Relaxed structures: In0.75Ga0.25As/In0.25Al0.25Ga0.5As on InP(001)

Each layer is strained to the substrate's lattice, and an alloy is one quasirandom cell.

A superlattice of the two layers (Al6As48Ga17In25), relaxed in r2SCAN:
96
Lattice="8.3226 0 0 0 8.3226 0 0 0 35.1499" pbc="T T T"
In 4.176 0.025 0.709
In 8.31 0.027 0.765
Ga 4.178 4.147 0.758
In 8.313 4.143 0.779
As 6.129 4.139 2.239
As 2.199 4.174 2.215
As 6.216 0.019 2.311
As 2.108 8.31 2.287
In 2.152 2.098 3.812
In 6.179 6.224 3.822
In 6.176 2.098 3.857
In 2.154 6.224 3.862
As 0.012 2.091 5.289
As 8.307 6.234 5.319
As 4.153 2.081 5.507
As 4.191 6.241 5.535
Ga 4.174 0.018 6.887
In 8.298 0.019 6.864
Ga 4.176 4.143 6.883
In 8.298 4.146 6.864
As 2.179 0 8.293
As 2.173 4.161 8.275
As 6.132 0.097 8.38
As 6.141 4.067 8.362
In 2.13 2.092 9.849
Ga 6.174 2.095 9.843
In 2.144 6.23 9.845
In 6.183 6.233 9.844
As 8.216 2.077 11.227
As 0.003 6.25 11.317
As 4.252 2.159 11.395
As 4.162 6.161 11.486
In 8.305 4.141 12.84
In 4.177 0.02 12.927
In 8.301 0.024 12.857
Ga 4.179 4.142 12.863
As 2.18 4.133 14.294
As 6.141 4.17 14.322
As 2.056 0.017 14.443
As 6.263 8.309 14.475
In 6.213 2.128 15.937
In 2.109 6.189 15.932
In 2.11 2.124 15.971
In 6.212 6.189 15.985
As 8.303 2.203 17.479
As 0.011 6.113 17.506
As 4.182 2.084 17.563
As 4.145 6.236 17.59
Ga 4.174 0.016 18.924
In 8.294 0.012 18.915
Ga 4.173 4.143 18.93
Ga 8.302 4.142 18.96
As 2.18 0.092 20.326
As 2.098 4.068 20.271
As 6.214 4.16 20.355
As 6.126 8.318 20.416
Ga 2.141 2.093 21.736
Al 6.194 2.091 21.739
In 2.14 6.226 21.75
Al 6.183 6.226 21.748
As 0.004 2.078 22.993
As 8.223 6.243 23.079
As 4.168 2.088 23.201
As 4.261 6.235 23.289
Al 4.179 0.016 24.617
In 8.31 0.022 24.604
Ga 4.177 4.142 24.612
In 8.309 4.138 24.601
As 2.186 4.161 26.047
As 2.178 0 26.062
As 6.146 0.009 26.092
As 6.137 4.151 26.076
Ga 2.138 2.09 27.415
Ga 6.195 2.091 27.418
Ga 2.139 6.232 27.421
Al 6.199 6.232 27.422
As 8.317 2.155 28.684
As 0.005 6.161 28.704
As 4.178 2.076 28.833
As 4.168 6.248 28.852
Ga 8.31 4.143 30.124
Ga 4.175 0.016 30.214
In 8.301 0.011 30.195
Ga 4.179 4.147 30.188
As 2.068 4.076 31.477
As 2.179 0.095 31.617
As 6.26 4.16 31.561
As 6.135 0 31.703
Ga 2.112 2.131 32.979
Al 6.225 2.123 32.986
In 2.107 6.202 33.001
Al 6.219 6.2 32.99
As 0.008 2.091 34.296
As 4.167 2.208 34.38
As 8.22 6.241 34.386
As 4.267 6.125 34.468
